Relaxed point defects in GaBO3 (R-3c)

Each is one defect in a periodic cell, named by the atoms that it adds and removes. Nearby atoms may have rearranged, and its site needn't be the most stable one. Unless it was free, the lattice is the bulk crystal's, which may come from another functional.

F in place of one O atom (B22FGa22O65, charge +1), loosely relaxed in r2SCAN:
110
Lattice="-2.2862 -1.3199 9.4653 -9.1447 2.6399 -4.7327 2.2862 -9.2395 -4.7327" pbc="T T T"
Ga -6.856 -3.932 -7.126
O -3.03 -7.79 -5.94
B -7.007 -6.598 -5.917
F -5.569 -6.595 -5.917
B -2.328 -6.599 -5.918
O -7.564 -5.389 -5.917
O -3.03 -5.409 -5.898
O -5.255 -3.856 -5.895
O -7.766 -2.654 -5.925
Ga -6.861 -1.354 -4.765
Ga -4.479 -5.139 -4.596
B -4.573 -7.906 -3.57
O -1.385 -7.92 -3.555
O -3.883 -6.708 -3.572
O 0.684 -6.731 -3.553
O -6.152 -5.154 -3.577
B -6.851 -3.959 -3.554
O -8.443 -1.197 -3.554
O -3.848 -1.206 -3.553
O -5.911 -0.05 -3.619
O 0.683 -9.117 -3.538
B -0.006 -7.922 -3.55
O -1.59 -5.146 -3.542
O -8.227 -3.962 -3.549
O -3.617 -3.912 -3.481
B -2.236 -3.935 -3.513
O -6.157 -2.772 -3.548
B -9.139 -0.009 -3.544
O -8.442 1.189 -3.523
Ga -6.776 1.19 -2.505
Ga -6.864 -6.599 -2.367
Ga -2.276 -6.599 -2.356
Ga -4.568 -2.619 -2.336
O -0.907 -9.242 -1.185
O -2.975 -8.048 -1.189
O -5.264 -6.474 -1.192
O -0.689 -6.477 -1.176
O -7.768 -5.284 -1.178
B -4.575 -5.279 -1.177
O -3.199 -5.284 -1.178
B -0.002 -5.283 -1.186
O -5.268 -4.087 -1.182
O -0.682 -4.089 -1.182
O -7.547 -2.503 -1.183
O -2.97 -2.507 -1.169
B -6.865 -1.312 -1.189
O -5.487 -1.305 -1.192
B -2.282 -1.315 -1.173
O -0.904 -1.314 -1.172
O -7.547 -0.106 -1.211
O -2.979 -0.123 -1.178
O -9.856 1.436 -1.188
Ga -4.563 -7.916 -0.011
Ga -0.041 -7.908 0.026
Ga -6.862 -3.963 0
Ga -2.28 -3.964 0
Ga -9.15 -0.021 0.011
Ga -4.576 0.003 0
Ga -0.005 0.001 -0.002
O -8.235 1.349 1.129
O 0.691 -9.355 1.177
O -6.172 -7.813 1.2
O -1.614 -7.79 1.198
O -8.237 -6.629 1.234
B -6.859 -6.614 1.199
O -3.676 -6.598 1.19
B -2.298 -6.594 1.193
O -6.174 -5.423 1.186
O -1.602 -5.407 1.187
O -8.451 -3.833 1.176
O -3.885 -3.835 1.179
B -9.142 -2.639 1.178
O -5.953 -2.646 1.177
B -4.578 -2.647 1.176
O -1.368 -2.641 1.186
O -8.451 -1.444 1.178
O -3.898 -1.448 1.175
O -6.174 0.142 1.175
Ga -2.325 -1.339 2.338
Ga -2.291 -9.241 2.377
Ga -4.574 -5.274 2.364
Ga -0.002 -5.282 2.367
Ga -6.852 -1.324 2.361
O -0.692 -6.728 3.547
O -2.978 -5.157 3.548
B -6.851 -3.971 3.549
B -2.288 -3.964 3.547
O -7.544 -2.785 3.534
O -2.975 -2.769 3.545
O -5.26 -1.195 3.547
B -9.139 0.002 3.543
O -7.762 0.01 3.531
B -4.571 -0.001 3.547
O -0.691 -9.112 3.558
O -3.239 -7.92 3.551
B -0.002 -7.919 3.553
O -5.476 -3.975 3.558
O -0.91 -3.96 3.551
O -9.827 -1.191 3.552
O -9.828 1.195 3.555
Ga -2.288 -6.599 4.727
Ga -4.552 -2.642 4.733
O -1.37 -5.277 5.914
O -3.838 -4.07 5.924
O -1.589 -2.502 5.92
B -6.816 -1.342 5.878
O -3.658 -1.314 5.918
B -2.284 -1.312 5.918
O -6.167 -0.133 5.906
Ga -2.269 -3.954 7.107

F in place of one O atom (B22FGa22O65, charge -1), relaxed in r2SCAN:
110
Lattice="-2.2862 -1.3199 9.4653 -9.1447 2.6399 -4.7327 2.2862 -9.2395 -4.7327" pbc="T T T"
Ga -6.836 -4.003 -7.12
B -6.643 -6.736 -6.179
O -7.433 -5.5 -6.092
O -3.018 -7.79 -5.851
B -2.33 -6.623 -5.882
O -3.027 -5.417 -5.88
O -5.241 -3.858 -5.866
O -7.741 -2.65 -5.923
F -5.656 -6.553 -5.085
Ga -6.847 -1.298 -4.725
Ga -4.496 -5.168 -4.562
O -8.528 1.085 -3.885
O 0.686 -9.132 -3.608
B 0.01 -7.934 -3.574
O 0.696 -6.739 -3.587
O -8.226 -3.961 -3.578
O -8.476 -1.231 -3.566
B -4.555 -7.939 -3.455
O -1.365 -7.924 -3.536
O -1.594 -5.144 -3.535
B -6.855 -3.921 -3.493
O -3.623 -3.904 -3.466
B -2.245 -3.936 -3.509
O -6.167 -2.728 -3.529
O -3.91 -1.171 -3.535
O -5.998 0.026 -3.537
O -3.867 -6.732 -3.448
O -6.131 -5.066 -3.378
Ga -6.834 -6.601 -2.359
Ga -7.158 1.498 -2.441
Ga -2.259 -6.617 -2.342
Ga -4.593 -2.59 -2.32
O -0.932 -1.315 -1.266
O -0.877 -9.248 -1.201
O -2.945 -8.055 -1.157
O -5.249 -6.454 -1.151
O -0.646 -6.488 -1.195
O -7.769 -5.273 -1.199
B -4.562 -5.269 -1.15
O -3.181 -5.282 -1.165
B 0.031 -5.285 -1.188
O -0.673 -4.096 -1.189
O -7.546 -2.534 -1.196
O -2.983 -2.51 -1.182
B -6.882 -1.316 -1.159
O -5.5 -1.314 -1.153
B -2.3 -1.315 -1.213
O -2.987 -0.122 -1.201
O -9.796 1.382 -1.216
O -5.231 -4.065 -1.128
O -7.58 -0.154 -1.117
Ga 0.119 -7.956 -0.072
Ga -4.557 -7.924 0.007
Ga -2.309 -3.98 0
Ga -6.855 -3.947 0.001
Ga -9.139 -0.013 0.008
Ga -4.591 0.02 -0.003
O 0.731 -9.373 1.147
O -6.149 -7.746 1.088
O -8.212 -6.566 1.07
B -6.838 -6.571 1.106
B -0.054 -2.7 1.058
O -1.571 -7.804 1.167
O -3.647 -6.61 1.197
B -2.266 -6.62 1.178
O -6.167 -5.369 1.198
O -1.592 -5.421 1.174
O -8.452 -3.854 1.188
O -3.89 -3.84 1.207
B -9.143 -2.662 1.186
O -1.427 -2.693 1.161
O -5.947 -2.638 1.206
B -4.568 -2.64 1.2
O -8.445 -1.48 1.181
O -3.878 -1.45 1.187
O -6.14 0.117 1.233
O -8.211 1.222 1.361
Ga -2.302 -9.222 2.345
Ga -4.577 -5.301 2.377
Ga -0.008 -5.285 2.361
Ga -6.855 -1.33 2.382
Ga -2.251 -1.338 2.361
O -0.689 -9.111 3.503
B 0.003 -7.92 3.526
O -0.693 -6.733 3.537
B -2.294 -3.975 3.548
O -0.923 -3.99 3.548
O -9.791 -1.218 3.467
B -9.125 -0.009 3.525
O -9.826 1.177 3.511
O -3.227 -7.916 3.552
O -2.99 -5.168 3.554
B -6.849 -3.975 3.572
O -5.472 -3.971 3.584
O -7.535 -2.785 3.552
O -2.977 -2.78 3.551
O -5.242 -1.193 3.566
O -7.748 -0.031 3.592
B -4.542 -0.007 3.559
Ga -2.29 -6.617 4.719
Ga -4.576 -2.624 4.743
O -1.375 -5.301 5.906
O -3.855 -4.07 5.917
O -1.594 -2.514 5.894
B -6.913 -1.298 5.943
O -3.648 -1.301 5.891
B -2.269 -1.315 5.888
O -6.192 -0.121 5.935
Ga -2.261 -3.959 7.087
Ga -2.303 -1.32 9.395
